Relaxed structures from a DFT study of B at the coincidence interface of W(001) with TiN(001)

They can include metastable forms and reference structures, such as a clean host or a free molecule. Learned potentials proposed many of the starting structures, and made any amorphous part.

A slab (BN36Ti36W71), relaxed in r2SCAN with the first 26 atoms held:
144
Lattice="6.3378 6.3378 0 -6.3378 6.3378 0 0 0 34.14" pbc="T T F"
N 4.22 8.4 12.74
Ti -2.116 4.141 12.835
Ti 2.026 4.206 12.84
N -2.119 6.201 12.781
Ti 0.068 2.067 12.921
N -0.037 4.132 12.942
Ti -4.272 6.193 12.874
Ti 0.036 6.19 12.873
Ti 2.041 8.398 12.907
Ti 0.068 10.536 12.866
Ti 4.22 6.175 13.001
N 2.133 6.314 12.973
N 6.306 6.317 12.971
N -4.193 8.297 13.003
N -0.04 8.288 12.989
Ti -2.117 8.389 13.007
N 2.137 10.468 12.963
N -2.12 10.441 13.229
W -0.519 0.673 15.1
W -3.765 3.986 15.102
W -0.496 3.985 15.098
W 2.596 7.008 15.104
W -3.68 7.329 15.145
W -0.574 7.338 15.132
W 2.849 3.907 15.223
W -0.785 10.265 15.238
N -0.006 2.019 6.5
N -2.118 4.13 6.495
N 2.115 4.128 6.528
N -4.228 6.247 6.506
N -0.008 6.248 6.504
N 4.22 6.244 6.5
N -2.118 8.356 6.508
N 2.109 8.356 6.502
N -0.012 10.466 6.529
Ti 4.22 8.356 6.644
Ti -0.005 4.129 6.667
Ti -2.118 6.244 6.652
Ti 2.112 6.244 6.678
Ti -4.227 8.355 6.68
Ti -0.008 8.355 6.68
Ti -2.117 10.469 6.69
Ti 2.108 10.468 6.669
Ti -0.009 12.582 6.679
N -2.118 6.246 8.644
N 4.221 8.355 8.639
Ti 0.002 2.017 8.665
Ti -2.118 4.133 8.656
N -0.006 4.129 8.655
Ti 2.105 4.136 8.713
Ti -4.238 6.241 8.677
Ti 0.003 6.24 8.674
N 2.113 6.247 8.68
Ti 4.221 6.242 8.659
N -4.227 8.359 8.685
Ti -2.118 8.358 8.667
N -0.009 8.359 8.684
Ti 2.101 8.356 8.668
N -2.117 10.469 8.699
Ti -0.002 10.473 8.714
N 2.108 10.468 8.658
N -0.01 12.584 8.683
Ti -0.018 4.121 10.746
N 0.007 2.023 10.804
N -2.119 4.132 10.767
N 2.114 4.132 10.808
N -4.233 6.245 10.794
N -0.003 6.245 10.791
N 4.22 6.23 10.835
Ti -2.118 6.288 10.802
Ti 2.136 6.276 10.796
Ti -4.198 8.348 10.82
Ti -0.041 8.346 10.816
Ti 4.224 8.324 10.817
N -2.118 8.373 10.847
N 2.097 8.361 10.803
Ti -2.116 10.46 10.844
N -0.012 10.47 10.819
Ti 2.116 10.46 10.755
Ti -0.033 12.614 10.801
W -2.131 2.386 16.595
W 1.019 2.395 16.637
W -5.286 5.553 16.622
W -2.129 5.564 16.6
W 1.024 5.552 16.62
W 1.056 8.735 16.639
W 4.203 5.591 16.713
W -2.13 8.705 16.777
W -3.705 3.976 18.246
W -0.557 3.976 18.247
W -0.542 0.816 18.256
W 2.608 3.981 18.278
W -3.724 7.129 18.268
W -0.536 7.13 18.262
W 2.616 7.155 18.26
W -0.534 10.318 18.284
W -2.131 2.395 19.811
W 1.031 2.389 19.832
W -5.297 5.559 19.826
W -2.132 5.554 19.82
W 1.036 5.561 19.833
W 4.208 5.568 19.85
W 1.044 8.729 19.834
W -2.13 8.727 19.862
W -0.548 0.809 21.413
W -3.714 3.973 21.411
W -0.545 3.978 21.423
W 2.623 3.976 21.421
W -3.716 7.143 21.424
W -0.544 7.143 21.415
W 2.622 7.146 21.427
W -0.548 10.312 21.421
W -2.127 2.394 22.989
W 1.035 2.398 23.002
W -5.302 5.557 22.983
W -2.123 5.557 23
W 1.034 5.556 23.015
W 4.197 5.56 23.014
W -2.134 8.725 23.012
W 1.039 8.718 23.009
W -0.561 0.827 24.562
W -3.695 3.961 24.561
W -0.528 3.994 24.615
W 2.605 3.977 24.567
W -0.543 7.125 24.565
W 2.621 7.143 24.611
W -3.7 7.158 24.581
W -0.565 10.293 24.553
W -5.302 5.557 26.058
W -2.102 2.42 26.165
W 1.048 2.383 26.194
W 4.183 5.549 26.207
W -2.136 5.571 26.195
W 1.039 5.561 26.238
W -2.132 8.727 26.195
W 1.027 8.706 26.205
W -0.547 0.659 27.649
W 2.653 3.902 27.585
W -3.861 3.974 27.65
W -0.614 7.173 27.585
W -0.43 10.429 27.631
W -3.815 7.048 27.663
W 2.824 7.349 27.654
B -5.29 5.568 28.378

A slab (BN36Ti36W70), relaxed in r2SCAN with the first 26 atoms held:
143
Lattice="6.3378 6.3378 0 -6.3378 6.3378 0 0 0 34.14" pbc="T T F"
N 4.22 8.4 12.74
Ti -2.116 4.141 12.835
Ti 2.026 4.206 12.84
N -2.119 6.201 12.781
Ti 0.068 2.067 12.921
N -0.037 4.132 12.942
Ti -4.272 6.193 12.874
Ti 0.036 6.19 12.873
Ti 2.041 8.398 12.907
Ti 0.068 10.536 12.866
Ti 4.22 6.175 13.001
N 2.133 6.314 12.973
N 6.306 6.317 12.971
N -4.193 8.297 13.003
N -0.04 8.288 12.989
Ti -2.117 8.389 13.007
N 2.137 10.468 12.963
N -2.12 10.441 13.229
W -0.519 0.673 15.1
W -3.765 3.986 15.102
W -0.496 3.985 15.098
W 2.596 7.008 15.104
W -3.68 7.329 15.145
W -0.574 7.338 15.132
W 2.849 3.907 15.223
W -0.785 10.265 15.238
N -0.006 2.019 6.5
N -2.118 4.13 6.495
N 2.115 4.129 6.529
N -4.228 6.248 6.506
N -0.008 6.249 6.504
N 4.22 6.244 6.501
N -2.118 8.357 6.508
N 2.109 8.357 6.502
N -0.012 10.467 6.53
Ti 4.22 8.357 6.645
Ti -0.005 4.13 6.667
Ti -2.119 6.245 6.653
Ti 2.112 6.245 6.678
Ti -4.227 8.355 6.68
Ti -0.008 8.356 6.681
Ti -2.118 10.469 6.691
Ti 2.108 10.469 6.669
Ti -0.009 12.583 6.679
N -2.118 6.246 8.645
N 4.22 8.356 8.639
Ti 0.002 2.018 8.665
Ti -2.118 4.134 8.656
N -0.006 4.13 8.655
Ti 2.105 4.136 8.712
Ti -4.238 6.241 8.677
Ti 0.003 6.241 8.675
N 2.113 6.247 8.68
Ti 4.22 6.242 8.66
N -4.227 8.359 8.685
Ti -2.118 8.359 8.667
N -0.009 8.36 8.684
Ti 2.101 8.357 8.668
N -2.117 10.47 8.699
Ti -0.002 10.474 8.714
N 2.108 10.468 8.659
N -0.01 12.584 8.683
Ti -0.018 4.121 10.746
N 0.007 2.024 10.804
N -2.119 4.133 10.767
N 2.114 4.132 10.808
N -4.233 6.245 10.794
N -0.003 6.246 10.791
N 4.22 6.23 10.835
Ti -2.118 6.289 10.802
Ti 2.136 6.277 10.796
Ti -4.198 8.348 10.82
Ti -0.041 8.347 10.815
Ti 4.224 8.325 10.817
N -2.118 8.374 10.848
N 2.097 8.361 10.803
Ti -2.115 10.46 10.844
N -0.012 10.47 10.82
Ti 2.116 10.46 10.755
Ti -0.034 12.614 10.8
W -2.132 2.388 16.594
W 1.018 2.397 16.636
W -5.287 5.554 16.623
W -2.129 5.566 16.6
W 1.023 5.554 16.619
W 1.054 8.736 16.64
W 4.202 5.593 16.71
W -2.131 8.706 16.779
W -3.708 3.978 18.246
W -0.56 3.978 18.247
W -0.544 0.818 18.257
W 2.605 3.983 18.279
W -3.726 7.131 18.267
W -0.538 7.132 18.259
W 2.615 7.157 18.26
W -0.535 10.32 18.284
W -2.133 2.397 19.812
W 1.028 2.392 19.829
W -5.3 5.562 19.829
W -2.135 5.556 19.82
W 1.034 5.563 19.83
W 4.205 5.57 19.844
W 1.042 8.731 19.834
W -2.132 8.729 19.866
W -0.549 0.813 21.416
W -3.719 3.978 21.412
W -0.55 3.98 21.421
W 2.62 3.979 21.421
W -3.722 7.146 21.424
W -0.548 7.144 21.41
W 2.623 7.15 21.423
W -0.549 10.319 21.424
W -2.133 2.403 22.997
W 1.033 2.402 23
W -5.302 5.561 22.999
W -2.138 5.555 22.998
W 1.039 5.555 22.999
W 4.202 5.562 23.003
W -2.142 8.733 23.019
W 1.042 8.731 23.009
W -0.549 7.129 24.497
W -0.55 0.823 24.568
W -3.71 3.975 24.559
W -0.55 4.021 24.616
W 2.61 3.975 24.56
W -3.7 7.152 24.596
W 2.602 7.154 24.597
W -0.55 10.297 24.582
W 4.18 5.548 26.137
W -5.278 5.55 26.134
W -2.129 2.433 26.155
W 1.031 2.431 26.156
W -2.132 5.583 26.205
W 1.031 5.583 26.205
W -2.095 8.674 26.23
W 0.993 8.673 26.227
B -0.549 7.074 26.827
W -0.553 0.61 27.635
W -3.857 3.874 27.596
W 2.756 3.878 27.597
W -4.012 7.272 27.646
W 2.912 7.276 27.645
W -0.542 10.608 27.645

A slab (N36Ti36W70), relaxed in r2SCAN with the first 26 atoms held:
142
Lattice="6.3378 6.3378 0 -6.3378 6.3378 0 0 0 34.14" pbc="T T F"
N 4.22 8.399 12.741
Ti -2.116 4.141 12.835
Ti 2.026 4.206 12.84
N -2.118 6.2 12.781
Ti 0.069 2.067 12.921
N -0.036 4.132 12.942
Ti -4.272 6.193 12.874
Ti 0.036 6.19 12.873
Ti 2.041 8.398 12.907
Ti 0.068 10.536 12.866
Ti 4.22 6.175 13.001
N 2.133 6.314 12.973
N 6.305 6.316 12.971
N -4.193 8.297 13.003
N -0.039 8.288 12.989
Ti -2.116 8.388 13.007
N 2.137 10.467 12.963
N -2.119 10.441 13.229
W -0.519 0.673 15.1
W -3.765 3.986 15.102
W -0.496 3.985 15.098
W 2.596 7.008 15.104
W -3.679 7.329 15.145
W -0.574 7.338 15.132
W 2.849 3.907 15.223
W -0.784 10.265 15.238
N -0.006 2.02 6.5
N -2.118 4.131 6.495
N 2.115 4.129 6.528
N -4.228 6.248 6.505
N -0.008 6.249 6.504
N 4.22 6.245 6.5
N -2.118 8.357 6.508
N 2.109 8.357 6.502
N -0.012 10.468 6.529
Ti 4.22 8.357 6.644
Ti -0.006 4.13 6.667
Ti -2.119 6.246 6.652
Ti 2.112 6.245 6.678
Ti -4.227 8.356 6.68
Ti -0.008 8.357 6.68
Ti -2.117 10.47 6.69
Ti 2.108 10.47 6.669
Ti -0.009 12.584 6.679
N -2.118 6.247 8.644
N 4.22 8.356 8.639
Ti 0.002 2.018 8.665
Ti -2.119 4.134 8.656
N -0.006 4.13 8.655
Ti 2.105 4.137 8.713
Ti -4.238 6.242 8.677
Ti 0.003 6.242 8.674
N 2.113 6.248 8.68
Ti 4.22 6.243 8.66
N -4.227 8.36 8.685
Ti -2.118 8.359 8.667
N -0.009 8.36 8.684
Ti 2.1 8.358 8.668
N -2.117 10.471 8.699
Ti -0.002 10.474 8.713
N 2.107 10.469 8.658
N -0.01 12.585 8.683
Ti -0.018 4.121 10.746
N 0.006 2.024 10.804
N -2.119 4.133 10.767
N 2.114 4.133 10.808
N -4.233 6.246 10.794
N -0.003 6.246 10.791
N 4.22 6.23 10.835
Ti -2.118 6.289 10.802
Ti 2.136 6.277 10.796
Ti -4.198 8.348 10.82
Ti -0.041 8.347 10.816
Ti 4.224 8.325 10.817
N -2.118 8.374 10.847
N 2.097 8.362 10.803
Ti -2.116 10.46 10.842
N -0.012 10.47 10.819
Ti 2.116 10.46 10.754
Ti -0.034 12.614 10.8
W -2.131 2.386 16.595
W 1.019 2.396 16.639
W -5.287 5.553 16.624
W -2.129 5.565 16.599
W 1.023 5.552 16.619
W 1.054 8.734 16.638
W 4.202 5.591 16.712
W -2.13 8.704 16.779
W -0.559 3.974 18.247
W -0.543 0.816 18.256
W -3.708 3.975 18.25
W 2.606 3.979 18.28
W -3.727 7.128 18.265
W -0.538 7.129 18.265
W 2.616 7.155 18.26
W -0.535 10.318 18.282
W -2.133 2.393 19.814
W 1.029 2.388 19.835
W -5.3 5.559 19.831
W -2.134 5.552 19.817
W 1.034 5.559 19.828
W 4.206 5.567 19.847
W 1.043 8.728 19.832
W -2.133 8.726 19.866
W -0.55 0.808 21.408
W -3.718 3.973 21.419
W -0.55 3.976 21.42
W 2.619 3.974 21.423
W -3.72 7.141 21.419
W -0.548 7.139 21.425
W 2.62 7.145 21.421
W -0.548 10.31 21.416
W -2.129 2.399 22.994
W 1.03 2.4 23.006
W -5.301 5.558 22.993
W -2.126 5.558 22.989
W 1.027 5.558 22.99
W 4.202 5.557 22.998
W -2.129 8.714 23.015
W 1.031 8.715 22.997
W -0.55 0.819 24.554
W -3.716 3.975 24.581
W -0.546 4 24.623
W 2.607 3.963 24.568
W -0.554 7.113 24.624
W 2.616 7.138 24.582
W -3.706 7.15 24.568
W -0.55 10.295 24.555
W -5.303 5.582 26.148
W -2.206 5.571 26.149
W -2.108 2.406 26.158
W 1.048 2.385 26.211
W 1.106 5.543 26.151
W 4.204 5.532 26.151
W -2.149 8.727 26.215
W 1.007 8.708 26.16
W 2.673 3.964 27.567
W 5.655 6.986 27.596
W -3.777 7.147 27.568
W 2.805 7.279 27.601
W 2.435 10.172 27.601
W -0.412 10.466 27.598

A slab (BN36Ti36W71), relaxed in r2SCAN with the first 26 atoms held:
144
Lattice="6.3378 6.3378 0 -6.3378 6.3378 0 0 0 34.14" pbc="T T F"
N 4.22 8.4 12.74
Ti -2.116 4.141 12.835
Ti 2.026 4.206 12.84
N -2.119 6.201 12.781
Ti 0.068 2.067 12.921
N -0.037 4.132 12.942
Ti -4.272 6.193 12.874
Ti 0.036 6.19 12.873
Ti 2.041 8.398 12.907
Ti 0.068 10.536 12.866
Ti 4.22 6.175 13.001
N 2.133 6.314 12.973
N 6.306 6.317 12.971
N -4.193 8.297 13.003
N -0.04 8.288 12.989
Ti -2.117 8.389 13.007
N 2.137 10.468 12.963
N -2.12 10.441 13.229
W -0.519 0.673 15.1
W -3.765 3.986 15.102
W -0.496 3.985 15.098
W 2.596 7.008 15.104
W -3.68 7.329 15.145
W -0.574 7.338 15.132
W 2.849 3.907 15.223
W -0.785 10.265 15.238
N -0.006 2.019 6.5
N -2.118 4.13 6.495
N 2.115 4.129 6.529
N -4.228 6.248 6.506
N -0.008 6.248 6.504
N 4.22 6.244 6.5
N -2.118 8.357 6.508
N 2.109 8.357 6.502
N -0.012 10.467 6.529
Ti 4.22 8.357 6.644
Ti -0.005 4.13 6.667
Ti -2.119 6.245 6.652
Ti 2.112 6.245 6.678
Ti -4.227 8.356 6.68
Ti -0.009 8.356 6.68
Ti -2.117 10.47 6.69
Ti 2.108 10.469 6.669
Ti -0.009 12.583 6.679
N -2.118 6.246 8.645
N 4.22 8.356 8.639
Ti 0.002 2.018 8.665
Ti -2.118 4.134 8.656
N -0.006 4.13 8.655
Ti 2.105 4.137 8.713
Ti -4.238 6.241 8.677
Ti 0.003 6.241 8.674
N 2.113 6.247 8.68
Ti 4.22 6.242 8.66
N -4.227 8.359 8.685
Ti -2.118 8.358 8.667
N -0.009 8.359 8.684
Ti 2.101 8.357 8.668
N -2.117 10.47 8.699
Ti -0.002 10.474 8.713
N 2.108 10.468 8.659
N -0.01 12.584 8.683
Ti -0.018 4.121 10.747
N 0.006 2.024 10.804
N -2.119 4.133 10.767
N 2.114 4.132 10.808
N -4.233 6.245 10.793
N -0.003 6.246 10.79
N 4.22 6.23 10.835
Ti -2.118 6.288 10.802
Ti 2.135 6.277 10.796
Ti -4.197 8.348 10.82
Ti -0.041 8.347 10.816
Ti 4.224 8.324 10.817
N -2.118 8.374 10.847
N 2.097 8.361 10.803
Ti -2.115 10.46 10.844
N -0.012 10.47 10.819
Ti 2.116 10.46 10.755
Ti -0.033 12.614 10.8
W -2.133 2.384 16.593
W 1.016 2.394 16.637
W -5.29 5.551 16.621
W -2.132 5.563 16.6
W 1.022 5.551 16.62
W 1.054 8.734 16.636
W 4.2 5.59 16.71
W -2.132 8.705 16.776
W -3.71 3.975 18.248
W -0.562 3.975 18.244
W -0.547 0.816 18.259
W 2.603 3.979 18.277
W -3.728 7.128 18.264
W -0.541 7.128 18.261
W 2.613 7.154 18.258
W -0.538 10.318 18.285
W -2.138 2.393 19.812
W 1.024 2.388 19.831
W -5.304 5.558 19.829
W -2.138 5.551 19.819
W 1.029 5.558 19.831
W 4.201 5.567 19.844
W 1.038 8.727 19.829
W -2.136 8.725 19.863
W -0.555 0.804 21.42
W -3.724 3.973 21.418
W -0.555 3.974 21.411
W 2.616 3.974 21.416
W -3.724 7.141 21.415
W -0.553 7.142 21.411
W 2.616 7.145 21.421
W -0.553 10.312 21.43
W -2.143 2.384 23.003
W 1.033 2.382 23.006
W -5.307 5.559 23.001
W -2.145 5.561 23.003
W 1.035 5.563 23.005
W 4.197 5.559 23.009
W -2.14 8.725 23.022
W 1.032 8.724 23.004
W -0.544 3.985 24.513
W -0.559 0.823 24.591
W -3.706 3.969 24.59
W 2.59 3.962 24.555
W -3.715 7.149 24.555
W -0.566 7.116 24.554
W 2.612 7.141 24.577
W -0.559 10.306 24.58
W -5.282 5.584 26.137
W -2.084 2.446 26.218
W 1.024 2.419 26.231
W 1.012 5.539 26.233
W 4.155 5.532 26.16
W -2.11 5.553 26.23
W -2.155 8.71 26.225
W 1.002 8.683 26.16
B -0.544 3.986 26.86
W 2.682 3.955 27.586
W -3.762 7.112 27.588
W -0.571 7.203 27.583
W 2.789 7.321 27.647
W 5.646 6.853 27.674
W 2.326 10.172 27.673
W -0.382 10.489 27.67

A slab (BN36Ti36W71), relaxed in r2SCAN with the first 26 atoms held:
144
Lattice="6.3378 6.3378 0 -6.3378 6.3378 0 0 0 34.14" pbc="T T F"
N 4.22 8.4 12.74
Ti -2.116 4.141 12.835
Ti 2.026 4.206 12.84
N -2.119 6.201 12.781
Ti 0.068 2.067 12.921
N -0.037 4.132 12.942
Ti -4.272 6.193 12.874
Ti 0.036 6.19 12.873
Ti 2.041 8.398 12.907
Ti 0.068 10.536 12.866
Ti 4.22 6.175 13.001
N 2.133 6.314 12.973
N 6.306 6.317 12.971
N -4.193 8.297 13.003
N -0.04 8.288 12.989
Ti -2.117 8.389 13.007
N 2.137 10.468 12.963
N -2.12 10.441 13.229
W -0.519 0.673 15.1
W -3.765 3.986 15.102
W -0.496 3.985 15.098
W 2.596 7.008 15.104
W -3.68 7.329 15.145
W -0.574 7.338 15.132
W 2.849 3.907 15.223
W -0.785 10.265 15.238
N -0.006 2.019 6.5
N -2.118 4.13 6.495
N 2.115 4.128 6.529
N -4.228 6.247 6.506
N -0.008 6.248 6.504
N 4.22 6.244 6.501
N -2.118 8.356 6.508
N 2.109 8.357 6.502
N -0.012 10.467 6.53
Ti 4.22 8.356 6.645
Ti -0.005 4.13 6.667
Ti -2.118 6.245 6.653
Ti 2.112 6.245 6.678
Ti -4.228 8.355 6.68
Ti -0.008 8.356 6.681
Ti -2.118 10.469 6.691
Ti 2.108 10.469 6.669
Ti -0.009 12.582 6.679
N -2.118 6.246 8.645
N 4.22 8.356 8.639
Ti 0.002 2.017 8.665
Ti -2.119 4.134 8.657
N -0.006 4.129 8.655
Ti 2.105 4.136 8.713
Ti -4.238 6.241 8.677
Ti 0.003 6.241 8.674
N 2.113 6.247 8.68
Ti 4.22 6.242 8.66
N -4.227 8.359 8.685
Ti -2.118 8.358 8.667
N -0.009 8.359 8.684
Ti 2.101 8.357 8.668
N -2.117 10.47 8.699
Ti -0.002 10.474 8.713
N 2.108 10.468 8.659
N -0.01 12.584 8.683
Ti -0.018 4.121 10.746
N 0.006 2.024 10.804
N -2.119 4.132 10.767
N 2.114 4.132 10.808
N -4.233 6.245 10.794
N -0.003 6.246 10.791
N 4.22 6.23 10.835
Ti -2.118 6.288 10.802
Ti 2.136 6.276 10.796
Ti -4.198 8.348 10.82
Ti -0.041 8.347 10.816
Ti 4.224 8.324 10.817
N -2.118 8.373 10.847
N 2.097 8.361 10.803
Ti -2.116 10.46 10.844
N -0.012 10.47 10.82
Ti 2.116 10.46 10.756
Ti -0.033 12.614 10.8
W -2.129 2.384 16.595
W 1.02 2.394 16.635
W -5.285 5.552 16.625
W -2.127 5.562 16.6
W 1.026 5.55 16.62
W 1.057 8.733 16.638
W 4.204 5.59 16.71
W -2.13 8.703 16.778
W -3.703 3.974 18.245
W -0.556 3.973 18.248
W -0.54 0.813 18.257
W 2.609 3.977 18.28
W -3.721 7.125 18.269
W -0.535 7.126 18.261
W 2.62 7.151 18.26
W -0.53 10.315 18.283
W -2.127 2.389 19.814
W 1.035 2.385 19.827
W -5.294 5.554 19.834
W -2.128 5.551 19.822
W 1.04 5.555 19.83
W 4.211 5.562 19.84
W 1.048 8.724 19.831
W -2.127 8.722 19.865
W -0.539 0.802 21.413
W -3.71 3.969 21.411
W -0.545 3.971 21.423
W 2.626 3.967 21.421
W -3.71 7.135 21.429
W -0.54 7.136 21.415
W 2.628 7.14 21.422
W -0.538 10.305 21.42
W -2.122 2.391 22.998
W 1.04 2.386 22.992
W -2.12 5.548 23.014
W 1.036 5.55 23.002
W 4.215 5.549 22.987
W -5.284 5.552 23.009
W -2.126 8.711 23.019
W 1.048 8.716 23.002
W -0.526 0.817 24.562
W -3.691 3.968 24.566
W -0.558 3.985 24.616
W 2.61 3.952 24.562
W -3.707 7.133 24.609
W -0.542 7.117 24.566
W 2.616 7.15 24.582
W -0.522 10.284 24.554
W 4.215 5.549 26.059
W -2.135 2.377 26.191
W 1.019 2.408 26.166
W -5.268 5.539 26.203
W -2.127 5.554 26.24
W 1.05 5.561 26.195
W -2.112 8.696 26.209
W 1.046 8.717 26.191
W -0.536 0.648 27.649
W -3.741 3.889 27.585
W -0.466 7.162 27.585
W -0.65 10.422 27.632
W 2.779 3.965 27.651
W 2.734 7.043 27.664
W -3.911 7.33 27.653
B 4.207 5.559 28.379

A slab (BN36Ti36W71), relaxed in r2SCAN with the first 26 atoms held:
144
Lattice="6.3378 6.3378 0 -6.3378 6.3378 0 0 0 34.14" pbc="T T F"
N 4.22 8.4 12.74
Ti -2.116 4.141 12.835
Ti 2.026 4.206 12.84
N -2.119 6.201 12.781
Ti 0.068 2.067 12.921
N -0.037 4.132 12.942
Ti -4.272 6.193 12.874
Ti 0.036 6.19 12.873
Ti 2.041 8.398 12.907
Ti 0.068 10.536 12.866
Ti 4.22 6.175 13.001
N 2.133 6.314 12.973
N 6.306 6.317 12.971
N -4.193 8.297 13.003
N -0.04 8.288 12.989
Ti -2.117 8.389 13.007
N 2.137 10.468 12.963
N -2.12 10.441 13.229
W -0.519 0.673 15.1
W -3.765 3.986 15.102
W -0.496 3.985 15.098
W 2.596 7.008 15.104
W -3.68 7.329 15.145
W -0.574 7.338 15.132
W 2.849 3.907 15.223
W -0.785 10.265 15.238
B 4.218 6.199 5.303
N 0.008 2.028 6.53
N -2.118 4.125 6.489
N -4.23 6.244 6.501
N -0.006 6.245 6.499
N -2.118 8.355 6.501
N 2.094 8.366 6.533
N 2.099 4.112 6.565
Ti -2.119 6.241 6.649
Ti 2.04 6.237 6.604
Ti 4.22 8.422 6.578
Ti -2.119 10.406 6.596
N 0.003 10.45 6.566
Ti 0.062 12.577 6.606
Ti 0 4.118 6.673
N 4.22 6.242 6.682
Ti -4.235 8.359 6.684
Ti -0.001 8.359 6.683
Ti 2.102 10.458 6.674
N -2.118 6.246 8.646
Ti 4.22 6.237 8.622
N 4.22 8.363 8.628
Ti -0.014 2.004 8.668
Ti -2.119 4.143 8.66
N -0.001 4.124 8.659
Ti 2.125 4.148 8.718
Ti -4.224 6.234 8.679
Ti -0.011 6.236 8.676
N 2.104 6.244 8.668
Ti -2.117 8.349 8.669
Ti 2.115 8.344 8.672
N -4.231 8.359 8.685
N -0.006 8.359 8.684
N -2.117 10.461 8.685
Ti -0.021 10.485 8.719
N 2.102 10.463 8.662
N -0.002 12.581 8.671
Ti -0.02 4.119 10.746
N 0.007 2.02 10.808
N -2.119 4.125 10.767
N 2.114 4.13 10.81
N -4.237 6.245 10.791
N 0.001 6.246 10.787
N 4.22 6.226 10.831
Ti -2.118 6.288 10.794
Ti 2.138 6.273 10.822
Ti -4.197 8.347 10.814
Ti -0.043 8.345 10.812
Ti 4.224 8.318 10.829
N -2.118 8.378 10.842
N 2.096 8.357 10.807
N -0.012 10.467 10.822
Ti 2.118 10.459 10.756
Ti -0.035 12.612 10.827
Ti -2.116 10.463 10.886
W -2.131 2.387 16.594
W 1.02 2.395 16.636
W -5.287 5.553 16.624
W -2.129 5.565 16.601
W 1.024 5.552 16.621
W 1.055 8.735 16.637
W 4.203 5.592 16.71
W -2.13 8.706 16.777
W -3.706 3.977 18.248
W -0.558 3.977 18.248
W -0.543 0.816 18.257
W 2.607 3.982 18.278
W -3.725 7.129 18.267
W -0.537 7.13 18.261
W 2.617 7.156 18.261
W -0.533 10.32 18.284
W -2.132 2.396 19.812
W 1.03 2.391 19.831
W -5.298 5.561 19.831
W -2.132 5.555 19.819
W 1.036 5.562 19.833
W 4.207 5.569 19.847
W 1.043 8.73 19.832
W -2.131 8.729 19.864
W -0.549 0.808 21.415
W -3.716 3.975 21.414
W -0.547 3.977 21.422
W 2.622 3.977 21.418
W -3.716 7.146 21.419
W -0.546 7.144 21.412
W 2.622 7.147 21.426
W -0.546 10.316 21.423
W -2.13 2.394 22.988
W 1.032 2.396 22.999
W -5.299 5.563 23
W -2.127 5.556 22.997
W 1.032 5.557 23.007
W 4.202 5.562 23.008
W -2.134 8.728 23.013
W 1.038 8.726 23.002
W -0.552 0.82 24.573
W -3.705 3.972 24.573
W -0.541 3.983 24.613
W 2.6 3.965 24.556
W -0.558 7.123 24.555
W 2.62 7.144 24.598
W -3.697 7.163 24.574
W -0.548 10.314 24.572
W -2.112 2.414 26.148
W -5.271 5.592 26.146
W 1.054 2.395 26.198
W 4.172 5.521 26.17
W -2.128 5.578 26.198
W 1.029 5.553 26.218
W -2.132 8.73 26.214
W 0.997 8.697 26.168
W 2.61 3.948 27.572
W 5.629 6.957 27.63
W -0.572 7.136 27.572
W -3.694 7.164 27.584
W 2.813 7.34 27.645
W 2.432 10.156 27.629
W -0.34 10.521 27.64
